Relaxed surfaces of AsRb3Se3 (P213)

Miller indices refer to the conventional cell with roughly a = 9.8 Å. A slab's termination, or an adsorbate's site, needn't be the most stable one. Unless it was free, the lattice is the bulk crystal's, which may come from another functional.

A (110) slab (8 As, 24 Rb and 24 Se atoms), relaxed in r2SCAN+rVV10 with the first 20 atoms held:
56
Lattice="10.0279 0 0 0 14.1816 0 0 0 29.524" pbc="T T F"
Se 2.576 9.238 12.246
Rb 4.382 2.651 12.989
Rb 6.785 6.05 12.989
Rb 9.357 9.688 12.989
As 2.266 13.841 12.989
As 2.748 7.091 13.329
Se 4.55 13.431 13.642
Se 0.464 6.438 13.74
Rb 8.257 0 14.03
Se 1.514 1.396 14.483
Se 6.528 9.24 15.041
Rb 3.243 10.636 15.494
Se 5.478 4.198 15.784
Se 9.564 11.387 15.882
As 7.761 3.545 16.195
Rb 4.343 0.948 16.535
Rb 1.771 4.586 16.535
Rb 9.396 7.985 16.535
As 7.28 10.976 16.535
Se 7.59 1.398 17.278
Se 6.266 2.756 8.203
Rb 3.021 3.445 8.834
Se 9.687 4.168 8.906
Se 5.29 11.136 8.853
Rb 9.106 0.943 9.079
Rb 4.74 7.801 9.165
As 7.609 10.615 9.162
As 7.42 4.105 9.758
Rb 1.901 11.687 10.058
Rb 5.667 0.051 10.283
Rb 0.554 7.068 10.285
Se 7.622 8.525 10.371
Se 2.352 0.76 10.83
Se 8.48 12.202 10.793
Se 3.491 5.653 11.526
Se 7.514 2.69 11.749
Rb 0.643 3.519 12.112
Rb 5.659 10.643 12.162
Rb 5.657 7.117 17.412
Rb 0.645 14.175 17.362
Se 2.5 7.946 17.775
Se 8.505 4.984 17.998
Se 7.366 9.877 18.694
Se 3.466 12.616 18.731
Se 2.608 2.112 19.153
Rb 5.568 3.568 19.239
Rb 0.653 10.585 19.241
Rb 6.915 13.131 19.466
As 2.406 6.531 19.766
As 2.595 0.021 20.362
Rb 9.754 2.836 20.359
Rb 4.092 9.693 20.445
Se 4.674 6.468 20.618
Rb 8.035 7.191 20.69
Se 0.276 13.682 20.671
Se 1.252 7.88 21.321

A (100) slab (8 As, 24 Rb and 24 Se atoms), relaxed in r2SCAN+rVV10:
56
Lattice="10.0279 0 0 0 10.0279 0 0 0 35.0287" pbc="T T F"
Rb 1.009 0.517 7.858
Se 2.455 3.582 7.892
Rb 9.224 4.556 7.947
Se 9.724 7.628 9.075
Rb 3.26 6.527 9.522
Se 6.579 5.563 9.814
As 7.405 7.818 9.766
Se 3.45 0.643 10.085
As 2.474 2.85 10.144
Se 0.115 2.468 10.616
Rb 6.69 1.799 10.854
Rb 9.417 5.578 11.823
Rb 0.672 9.407 11.836
Se 7.492 8.486 12.086
Se 2.442 6.497 12.996
Rb 5.727 5.667 13.14
Rb 4.387 9.379 13.099
Se 5.447 2.43 14.059
Rb 1.756 3.146 14.11
As 7.746 2.228 14.778
Se 8.536 4.501 14.902
Se 1.554 9.562 15.085
As 2.302 7.277 15.274
Rb 8.291 8.257 15.726
Se 4.592 7.454 15.986
Rb 4.363 0.663 16.878
Rb 5.665 4.381 16.883
Se 7.604 1.505 17.067
Se 2.59 3.509 17.962
Rb 0.651 0.633 18.146
Rb 9.377 4.351 18.151
Se 9.606 7.588 19.042
Rb 3.277 6.784 19.302
As 7.316 7.765 19.754
Se 6.568 5.48 19.943
Se 3.522 0.513 20.127
As 2.732 2.786 20.251
Rb 6.77 1.868 20.919
Se 0.433 2.584 20.969
Rb 9.401 5.663 21.929
Rb 0.713 9.375 21.888
Se 7.456 8.545 22.033
Se 2.478 6.556 22.942
Rb 5.686 5.635 23.192
Rb 4.403 9.463 23.206
Rb 1.676 3.215 24.175
Se 5.129 2.546 24.413
As 7.488 2.164 24.885
Se 8.464 4.371 24.943
Se 1.565 9.479 25.215
As 2.391 7.224 25.262
Rb 8.274 8.515 25.507
Se 4.71 7.414 25.953
Rb 4.21 0.458 27.081
Se 7.469 1.432 27.136
Rb 6.023 4.497 27.171

A (111) slab (8 As, 24 Rb and 24 Se atoms), relaxed in r2SCAN+rVV10 with the first 21 atoms held:
56
Lattice="14.1816 0 0 7.0908 12.2816 0 0 0 26.0667" pbc="T T F"
Rb 13.288 3.578 10.867
Rb 18.621 9.718 10.867
Rb 10.636 11.267 10.867
Se 11.379 0.751 11.498
Se 2.052 2.052 11.498
Se 7.842 9.479 11.498
Rb 7.091 4.094 12.327
Rb 16.686 5.54 12.255
Rb 10.636 7.342 12.255
Rb 15.222 11.681 12.255
Rb 4.494 1.499 13.74
Rb 10.636 3.142 13.74
Rb 6.142 7.64 13.74
Se 13.439 5.277 13.781
Se 17.074 9 13.781
Se 12.032 10.287 13.781
Rb 0 0 13.954
Se 7.744 1.992 15.008
Se 4.944 4.579 15.008
Se 8.585 5.71 15.008
Rb 14.182 8.188 15.288
Rb 11.821 5.662 7.941
Rb 17.549 7.406 7.941
Rb 13.175 11.495 7.941
Se 3.168 1.026 8.026
Se 11.709 2.231 8.026
Se 6.395 9.025 8.026
Rb 7.091 4.094 8.639
Rb 0 0 9.048
Se 14.87 6.122 9.412
Se 12.049 8.625 9.412
Se 15.627 9.817 9.412
As 10.179 1.986 9.765
As 3.721 2.473 9.765
As 7.372 7.823 9.765
As 14.182 8.188 10.404
Se 5.84 1.514 10.6
Se 9.951 4.301 10.6
Se 5.482 6.467 10.6
As 14.554 3.943 15.391
As 10.32 9.988 15.391
As 17.671 10.632 15.391
As 7.091 4.094 15.995
Se 12.872 2.423 16.294
Se 19.829 9.936 16.294
Se 9.844 12.205 16.294
Rb 11.647 5.594 16.745
Rb 17.695 7.29 16.745
Rb 13.203 11.68 16.745
Rb 10.013 1.174 17.28
Rb 3.101 3.023 17.28
Se 14.944 5.371 17.287
Rb 8.158 8.085 17.28
Se 11.361 8.936 17.287
Se 16.24 10.256 17.287
Rb 0 0 18.113

A (211) slab (12 As, 36 Rb and 36 Se atoms), relaxed in r2SCAN+rVV10 with the first 39 atoms held:
84
Lattice="14.1816 0 0 0 17.3688 0 0 0 29.8705" pbc="T T F"
Se 11.379 14.128 12.476
Se 9.885 0.266 12.584
Rb 8.131 12.602 12.739
Rb 13.233 8.297 12.792
Rb 13.288 17.004 12.824
Se 2.052 15.355 12.91
Se 12.035 4.989 12.968
As 7.431 4.203 13.144
Se 1.494 6.055 13.345
Se 9.983 9.565 13.285
Se 5.695 2.549 13.392
As 0 4.203 13.733
Se 4.941 10.778 13.714
Rb 7.091 8.297 14.435
Rb 7.091 17.004 14.372
Rb 0 12.602 14.542
Rb 2.505 1.023 14.786
Rb 4.494 14.087 14.839
Rb 4.439 5.425 14.871
As 3.205 9.993 15.191
Rb 10.636 2.722 15.387
Se 7.842 4.989 15.385
Rb 10.636 6.885 15.387
As 10.636 10.548 15.387
Rb 10.636 15.636 15.387
Se 12.783 9.565 15.872
Se 13.439 0.266 16.138
Se 7.744 14.128 16.199
Se 4.288 8.339 16.57
Se 2.794 11.845 16.678
Rb 1.041 6.812 16.833
Rb 6.142 2.508 16.886
Rb 6.197 11.214 16.918
Se 9.142 9.565 17.004
Se 4.944 16.568 17.062
As 0.34 15.783 17.237
Se 8.585 0.266 17.439
Se 2.892 3.776 17.379
Se 12.786 14.128 17.486
Se 1.047 11.8 8.459
Se 13.071 8.671 9.423
Rb 0.924 15.262 9.567
Se 11.957 16.563 9.606
As 1.04 9.806 9.708
Se 3.586 0.069 10.018
Rb 12.331 11.844 10.174
Rb 0.085 5.654 10.294
Rb 7.086 0.355 10.488
Rb 11.632 2.34 10.725
Rb 3.719 3.482 11.004
Rb 3.422 12.727 11.004
As 10.302 15.755 11.085
Rb 9.706 6.949 11.206
Se 5.79 14.98 11.832
Se 6.352 6.003 11.933
Rb 3.483 8.352 11.904
Se 0.625 2.657 12.031
Se 1.015 10.671 11.965
As 4.009 16.597 12.178
Se 12.203 5.113 17.773
As 7.103 15.808 17.825
Rb 7.234 6.577 18.364
Rb 0.068 11.162 18.368
Rb 10.094 12.492 18.464
Rb 0.027 2.56 18.646
As 10.338 4.264 19.043
Rb 3.131 14.203 19.002
Rb 11.517 17.083 19.009
Rb 11.517 8.371 19.061
As 3.446 4.915 19.46
Se 0.728 16.578 19.47
Rb 3.634 1.278 19.707
Se 5.645 4.044 19.9
Rb 3.521 8.982 19.965
Se 0.408 8.319 20.218
Se 11.289 2.663 20.554
Se 9.746 6.023 20.561
Se 12.136 11.151 20.993
Se 2.074 3.907 21.072
Se 1.833 11.711 21.19
Rb 13.165 5.43 21.331
Rb 13.668 14.032 21.344
As 0.035 10.154 21.736
Rb 8.21 3.346 21.791

A (221) slab (16 As, 48 Rb and 48 Se atoms), relaxed in r2SCAN+rVV10 with the first 54 atoms held:
112
Lattice="14.1816 0 0 7.0908 21.2724 0 0 0 30.7647" pbc="T T F"
Se 19.876 18.657 12.438
Se 0.751 0.527 12.658
Se 13.439 8.923 12.656
Rb 8.131 2.852 12.787
As 17.727 14.522 12.791
As 10.296 13.955 12.952
Se 9.885 16.326 13.097
Rb 10.636 6.857 13.197
Rb 14.182 12.134 13.314
Rb 4.494 5.277 13.644
Se 8.585 9.674 13.718
Rb 13.288 15.949 13.657
Se 5.692 13.999 13.756
Se 4.944 8.586 14.026
Rb 10.636 19.949 13.968
Rb 14.182 3.892 14.258
Rb 16.686 18.215 14.458
Se 4.941 1.925 14.635
As 14.522 8.046 14.623
Se 7.744 6.096 14.73
Se 16.233 14.652 14.679
Rb 17.727 11.53 14.907
Rb 7.091 16.843 14.921
Se 9.983 0.687 14.985
Se 11.379 13.401 15.033
As 7.091 8.386 15.104
Rb 11.53 10.04 15.328
Rb 20.324 20.64 15.315
Se 12.786 6.839 15.781
Se 14.933 9.981 16
Se 13.439 18.377 15.999
As 10.636 2.704 16.134
Rb 8.131 12.306 16.129
As 3.205 2.137 16.294
Se 2.794 4.508 16.44
Rb 10.636 16.312 16.54
Rb 7.091 0.316 16.657
Rb 6.197 4.131 17
Rb 18.675 14.731 16.987
Se 12.783 2.181 17.098
Se 8.585 19.128 17.061
Rb 3.545 8.131 17.31
Se 19.125 18.04 17.369
Rb 14.182 13.347 17.601
Rb 9.596 6.397 17.801
Se 9.142 2.834 18.022
Se 4.941 11.38 17.978
As 14.522 17.5 17.966
Se 7.744 15.55 18.073
Rb 17.727 20.985 18.249
Rb 14.182 5.025 18.264
Se 9.983 10.142 18.328
Se 4.288 1.583 18.376
As 7.091 17.84 18.447
Se 3.42 3.247 8.183
Rb 13.771 19.831 8.227
Rb 7.541 3.149 8.297
Se 11.099 3.771 8.26
Se 20.849 20.403 9.292
Rb 14.365 2.492 9.485
As 3.805 5.108 9.54
Rb 13.3 6.182 9.784
Rb 17.861 18.895 9.779
Se 10.145 7.1 9.864
As 10.082 4.664 10.161
Se 8.456 0.238 10.331
Rb 11.654 16.868 10.313
Se 5.817 4.472 10.745
Se 12.007 20.14 10.882
Rb 10.825 10.29 11.042
Se 14.902 17.84 11.034
Se 2.031 5.075 11.249
Se 11.908 13.652 11.236
Rb 7.058 15.885 11.24
Rb 3.646 1.945 11.338
As 7.581 19.783 11.367
Rb 7.224 7.304 11.498
Se 17.172 12.497 11.638
Rb 11.612 0.714 11.746
Rb 16.633 8.448 11.708
As 14.233 20.036 11.745
Se 11.644 4.056 11.906
Rb 6.093 11.239 12.049
Rb 13.309 8.883 18.633
Rb 11.499 19.371 18.815
Rb 1.008 0.975 18.987
Se 12.871 16.27 19.099
Se 6.194 6.644 19.183
As 10.63 12.193 19.36
Se 14.859 19.469 19.391
As 17.389 11.499 19.622
Se 16.902 13.836 19.813
Rb 3.538 4.441 20.072
Rb 7.102 9.764 20.08
Rb 17.109 17.036 20.118
Rb 6.986 1.469 20.417
Se 15.817 7.203 20.441
Se 12.798 11.74 20.357
Rb 6.146 13.56 20.516
Se 12.108 6.548 20.593
As 7.658 5.675 20.889
Rb 10.868 3.652 21.079
Se 14.452 3.621 21.265
Se 9.237 12.39 21.288
As 14.148 5.964 21.717
Se 4.285 10.951 21.682
Rb 11.752 14.584 21.682
Rb 10.652 9.348 21.814
Rb 15.255 10.186 21.994
Se 6.258 4.176 22.105
Rb 4.711 7.39 22.28
Se 8.024 7.416 22.428

A (201) slab (12 As, 36 Rb and 36 Se atoms), relaxed in r2SCAN+rVV10 with the first 42 atoms held:
84
Lattice="10.0279 0 0 0 22.4231 0 0 0 31.3282" pbc="T T F"
Se 6.528 12.778 12.446
Rb 3.243 14.246 12.435
Rb 4.382 5.879 12.583
Se 9.564 15.081 12.565
Se 7.59 19.5 12.563
Rb 0.632 18.221 13.149
As 7.28 14.898 13.314
As 2.266 3.041 13.529
Rb 5.646 22.14 13.695
Se 4.55 2.857 14.279
Rb 9.396 12.06 14.26
Se 2.576 20.861 14.28
Rb 8.257 3.693 14.409
Se 1.514 5.16 14.398
Se 5.478 8.23 14.745
Se 3.5 17.201 14.812
Rb 9.357 21.523 14.843
As 7.761 7.74 15.341
Rb 1.771 8.835 15.335
Rb 5.685 11.511 15.443
Se 2.438 12.358 15.635
Se 7.452 14.549 15.694
Rb 0.671 15.396 15.885
Rb 6.785 18.072 15.993
As 2.748 19.167 15.987
Rb 4.343 5.384 16.485
Se 8.514 9.707 16.516
Se 0.464 18.678 16.583
Rb 3.243 0.792 16.919
Se 6.528 21.748 16.931
Se 9.564 1.627 17.049
Se 7.59 6.046 17.048
Rb 4.382 14.848 17.068
Rb 0.632 4.767 17.633
As 7.28 1.444 17.799
As 2.266 12.01 18.014
Rb 5.646 8.687 18.179
Rb 9.396 21.029 18.745
Se 2.576 7.408 18.765
Se 4.55 11.827 18.763
Rb 8.257 12.662 18.894
Se 1.514 14.129 18.882
Se 6.374 4.484 8.027
Se 9.721 6.225 8.295
Rb 0.912 9.39 8.449
Rb 3.219 5.681 8.468
As 7.442 6.284 9.111
Rb 9.219 3.148 9.45
Se 2.391 12.103 9.865
Rb 9.106 12.83 10.238
Se 5.241 21.615 10.407
Se 3.407 8.493 10.51
Rb 5.688 2.572 10.797
As 7.564 21.175 10.819
Se 2.367 3.457 11.142
Rb 1.89 0.127 11.403
Se 7.528 5.522 11.44
Rb 0.618 6.578 11.531
Rb 6.694 9.066 11.578
As 2.418 10.448 11.558
Se 0.072 9.867 11.791
Se 8.468 0.738 11.908
Rb 4.559 18.703 11.911
Se 3.455 3.747 19.421
Rb 9.573 8.205 19.418
Se 5.086 17.041 19.537
As 7.432 16.459 19.77
Rb 1.68 17.842 19.75
Rb 5.632 20.33 19.797
Rb 6.904 4.358 19.925
Se 2.515 21.386 19.888
Se 7.381 1.027 20.186
Rb 0.674 1.912 20.532
As 2.55 5.733 20.509
Se 8.421 18.415 20.819
Se 0.227 5.292 20.921
Rb 4.092 14.078 21.091
Se 7.405 14.805 21.463
Rb 4.205 1.337 21.879
As 2.428 20.624 22.217
Rb 5.926 17.518 22.879
Rb 8.233 21.227 22.86
Se 4.707 20.683 23.034
Se 1.36 0.001 23.301

A (201) slab (20 As, 60 Rb and 60 Se atoms), relaxed in r2SCAN+rVV10 with the first 42 atoms held:
140
Lattice="10.0279 0 0 0 22.4231 0 0 0 40.2975" pbc="T T F"
Rb 3.243 0.792 16.919
Se 6.528 21.748 16.931
Se 9.564 1.627 17.049
Se 7.59 6.046 17.048
Rb 4.382 14.848 17.068
Rb 0.632 4.767 17.633
As 7.28 1.444 17.799
As 2.266 12.01 18.014
Rb 5.646 8.687 18.179
Rb 9.396 21.029 18.745
Se 2.576 7.408 18.765
Se 4.55 11.827 18.763
Rb 8.257 12.662 18.894
Se 1.514 14.129 18.882
Se 5.478 17.199 19.23
Se 3.5 3.747 19.297
Rb 9.357 8.069 19.328
As 7.761 16.71 19.826
Rb 1.771 17.804 19.82
Rb 5.685 20.481 19.927
Se 2.438 21.328 20.119
Se 7.452 1.095 20.178
Rb 0.671 1.942 20.37
Rb 6.785 4.619 20.478
As 2.748 5.713 20.471
Rb 4.343 14.354 20.97
Se 8.514 18.676 21.001
Se 0.464 5.224 21.068
Se 6.528 8.294 21.415
Rb 3.243 9.761 21.404
Se 9.564 10.596 21.534
Se 7.59 15.015 21.532
Rb 4.382 1.394 21.553
Rb 0.632 13.737 22.118
As 7.28 10.413 22.283
As 2.266 20.979 22.499
Rb 5.646 17.656 22.664
Rb 9.396 7.575 23.229
Se 2.576 16.377 23.25
Se 4.55 20.796 23.248
Se 1.514 0.676 23.367
Rb 8.257 21.631 23.378
Se 6.282 4.571 7.968
Se 9.633 6.305 8.239
Rb 0.804 9.463 8.336
Rb 3.133 5.789 8.406
As 7.356 6.367 9.054
Rb 9.137 3.222 9.369
Se 2.292 12.17 9.739
Rb 9.024 12.984 10.195
Se 5.286 21.704 10.437
Se 3.301 8.582 10.461
Rb 5.602 2.675 10.751
As 7.598 21.286 10.887
Se 2.245 3.664 11.071
Se 7.446 5.596 11.381
As 2.272 10.538 11.445
Rb 1.956 0.297 11.465
Rb 0.517 6.686 11.5
Rb 6.598 9.116 11.589
Se 9.951 9.967 11.638
Rb 4.646 18.699 11.828
Se 8.474 0.892 11.912
Se 6.449 13.001 12.426
Rb 4.321 6.006 12.535
Rb 3.112 13.92 12.594
Se 9.664 15.02 12.686
Se 7.606 19.679 12.705
Rb 0.529 18.2 13.009
As 7.354 14.997 13.399
As 2.076 3.259 13.454
Rb 5.691 22.281 13.746
Se 4.338 2.888 14.145
Se 2.656 20.735 14.089
Rb 9.329 12.033 14.217
Rb 8.282 3.79 14.298
Se 1.479 5.357 14.431
Se 3.464 17.095 14.596
Se 5.434 8.253 14.802
Rb 9.418 21.621 14.784
Rb 1.751 8.892 15.225
As 7.734 7.746 15.342
Rb 5.707 11.551 15.433
Se 2.42 12.339 15.635
Se 7.476 14.548 15.775
As 2.805 19.069 15.818
Rb 0.673 15.395 15.923
Rb 6.755 18.068 15.938
Rb 4.349 5.372 16.467
Se 8.519 9.701 16.513
Se 0.527 18.712 16.487
Se 5.541 3.711 23.81
Se 3.505 12.722 23.784
Rb 9.362 17.051 23.831
Rb 1.741 4.355 24.36
Rb 5.687 7.028 24.375
As 7.819 3.354 24.48
Se 2.462 7.875 24.522
Se 7.434 10.084 24.662
Rb 0.693 10.872 24.864
As 2.72 14.678 24.956
Rb 6.765 13.531 25.072
Rb 4.404 0.802 25.513
Se 0.42 14.171 25.496
Se 8.478 5.328 25.701
Se 6.493 17.066 25.867
Rb 3.268 18.633 26
Rb 4.315 10.39 26.08
Se 7.67 1.688 26.209
Se 9.352 19.535 26.152
Rb 0.677 0.142 26.552
As 7.09 19.164 26.843
As 2.34 7.426 26.899
Rb 5.543 4.223 27.289
Se 2.592 2.744 27.593
Se 4.65 7.403 27.612
Rb 8.126 8.503 27.703
Rb 9.335 16.417 27.762
Se 1.435 9.422 27.871
Se 3.461 21.531 28.386
Rb 9.66 3.724 28.47
Se 4.937 12.456 28.659
Rb 1.584 13.307 28.708
Rb 5.531 15.737 28.798
Rb 6.97 22.126 28.832
As 7.286 11.886 28.852
Se 2.432 16.827 28.916
Se 7.259 18.759 29.226
As 2.584 1.137 29.41
Rb 0.588 19.748 29.546
Se 8.315 13.841 29.836
Se 0.272 0.719 29.861
Rb 4.01 9.439 30.103
Se 7.306 10.253 30.559
Rb 4.123 19.201 30.928
As 2.342 16.056 31.244
Rb 8.147 16.634 31.892
Rb 5.818 12.96 31.961
Se 4.619 16.119 32.059
Se 1.268 17.852 32.329

A (320) slab (16 As, 48 Rb and 48 Se atoms), relaxed in r2SCAN+rVV10 with the first 44 atoms held:
112
Lattice="10.0279 0 0 0 36.1561 0 0 0 28.2417" pbc="T T F"
Rb 9.357 29.664 11.849
Se 7.452 0.936 11.909
Se 0.464 26.329 11.948
Rb 9.396 13.392 12.21
Se 9.564 16.857 12.237
Rb 0.671 1.577 12.495
Se 3.5 3.676 12.459
As 2.266 33.737 12.664
As 7.28 16.326 12.797
Se 8.514 10.23 13.001
Rb 5.685 12.33 12.965
Se 4.55 33.206 13.223
Rb 4.382 0.514 13.25
Se 5.478 23.733 13.512
Se 2.438 12.97 13.552
Rb 4.343 20.399 13.612
Se 2.576 7.118 13.813
As 7.761 23.012 13.787
Se 6.528 28.822 13.773
Rb 8.257 33.866 13.751
Rb 6.785 3.847 13.917
Rb 5.646 8.519 13.939
Rb 0.632 19.293 14.302
Rb 1.771 23.966 14.325
Se 7.59 20.694 14.428
As 2.748 4.8 14.454
Rb 3.243 30.102 14.491
Se 1.514 35.146 14.469
Rb 9.357 7.414 14.63
Se 0.464 4.079 14.729
Se 7.452 14.843 14.69
Rb 9.396 27.298 14.992
Se 9.564 30.763 15.018
Se 3.5 17.582 15.24
Rb 0.671 15.483 15.277
As 2.266 11.487 15.445
As 7.28 30.232 15.578
Rb 5.685 26.236 15.746
Se 8.514 24.136 15.783
Se 4.55 10.956 16.005
Rb 4.382 14.42 16.031
Se 5.478 1.483 16.294
Se 2.438 26.876 16.333
Rb 4.343 34.305 16.393
Rb 4.516 28.554 7.851
Se 5.302 31.834 8.035
Se 1.972 21.152 8.229
As 7.582 31.174 8.236
Se 6.391 1.431 8.348
Rb 0.488 27.462 8.71
Rb 9.177 35.745 9.038
Se 7.525 28.877 9.088
Rb 3.208 2.194 9.33
Rb 1.907 32.213 9.317
Se 9.789 2.768 9.44
Se 3.328 25.814 9.537
Rb 7.508 18.133 9.836
Rb 0.408 23.489 9.884
Rb 5.709 34.673 10.013
As 7.468 2.596 10.109
Se 8.48 32.46 10.092
As 2.047 19.857 10.187
Rb 4.4 22.519 10.185
Se 4.377 19.23 10.45
Rb 4.591 6.442 10.725
Se 5.341 9.69 10.807
Se 2.568 29.277 10.76
Se 2.375 35.219 10.767
As 7.642 9.074 11.029
Se 6.509 15.01 11.001
Rb 5.622 30.776 11.211
Rb 0.548 5.388 11.462
Rb 6.35 26.338 11.46
As 2.721 26.982 11.534
Se 7.618 6.763 11.737
Rb 3.308 16.335 11.854
Se 1.685 21.501 11.983
Rb 1.945 9.957 12.206
Rb 6.959 17.855 16.035
Se 6.699 6.312 16.259
Rb 8.322 11.478 16.388
Se 2.604 21.049 16.504
As 7.735 0.831 16.708
Rb 1.336 1.475 16.782
Rb 5.562 22.425 16.779
Rb 0.608 33.193 17.031
Se 1.495 12.802 17.241
As 2.628 18.738 17.213
Se 0.327 18.123 17.435
Rb 9.605 21.37 17.517
Se 7.389 28.75 17.475
Se 7.582 34.691 17.482
Se 9.39 8.583 17.792
Rb 9.414 5.294 18.057
As 7.061 7.956 18.055
As 2.454 25.217 18.133
Se 3.466 31.509 18.15
Rb 0.695 29.296 18.229
Rb 5.422 4.323 18.357
Rb 2.494 9.679 18.405
Se 8.342 1.998 18.705
Se 4.775 25.044 18.802
Rb 8.222 25.619 18.912
Rb 6.921 31.756 18.925
Rb 4.163 28.223 19.204
Se 2.511 35.091 19.153
Rb 5.502 0.351 19.532
Se 1.378 26.381 19.894
Se 6.986 6.66 20.013
As 2.568 32.795 20.006
Se 0.288 32.135 20.207
Rb 9.529 35.414 20.391

A (111) slab (8 As, 24 Rb and 24 Se atoms), relaxed in r2SCAN+rVV10 with the first 21 atoms held:
56
Lattice="14.1816 0 0 7.0908 12.2816 0 0 0 27.4068" pbc="T T F"
As 0 0 11.614
Se 12.783 5.768 11.844
Se 16.976 8.186 11.844
Se 12.786 10.608 11.844
Rb 4.439 1.531 12.28
Rb 10.636 3.079 12.28
Rb 6.197 7.672 12.28
Se 7.842 1.291 12.91
Se 4.288 4.845 12.91
Se 9.142 6.146 12.91
Rb 15.222 3.493 13.667
Rb 14.182 8.188 13.74
Rb 9.596 9.634 13.667
Rb 17.727 11.436 13.667
Se 2.892 0.812 15.194
Se 12.032 2.099 15.194
Rb 11.585 5.593 15.152
Rb 17.727 7.236 15.152
Se 6.348 9.371 15.194
Rb 13.233 11.734 15.152
Rb 7.091 4.094 15.366
Rb 0 0 8.072
Se 6.493 0.962 9.333
Se 10.102 5.142 9.333
Se 4.678 6.177 9.333
Rb 13.096 3.644 9.415
Rb 18.66 9.52 9.415
Rb 10.789 11.4 9.415
Rb 14.182 8.188 9.957
Se 12.063 0.446 10.552
Se 1.446 1.612 10.552
Rb 7.091 4.094 10.592
Se 7.764 10.224 10.552
As 17.303 5.89 11.07
As 10.631 6.634 11.07
As 14.611 12.04 11.07
Se 14.828 6.071 16.568
Se 12.025 8.686 16.568
Se 15.692 9.806 16.568
Rb 0 0 16.747
As 10.306 1.7 16.777
As 3.41 2.506 16.777
As 7.556 8.075 16.777
As 14.182 8.188 17.522
Se 5.563 1.923 17.606
Se 9.735 3.856 17.606
Se 5.974 6.503 17.606
Rb 13.117 3.519 18.267
Rb 18.757 9.6 18.267
Rb 10.67 11.444 18.267
Se 11.394 0.677 18.653
Se 1.98 2.076 18.653
Se 7.899 9.529 18.653
Rb 8.107 0.345 18.869
Rb 3.336 5.088 18.869
Rb 9.83 6.849 18.869
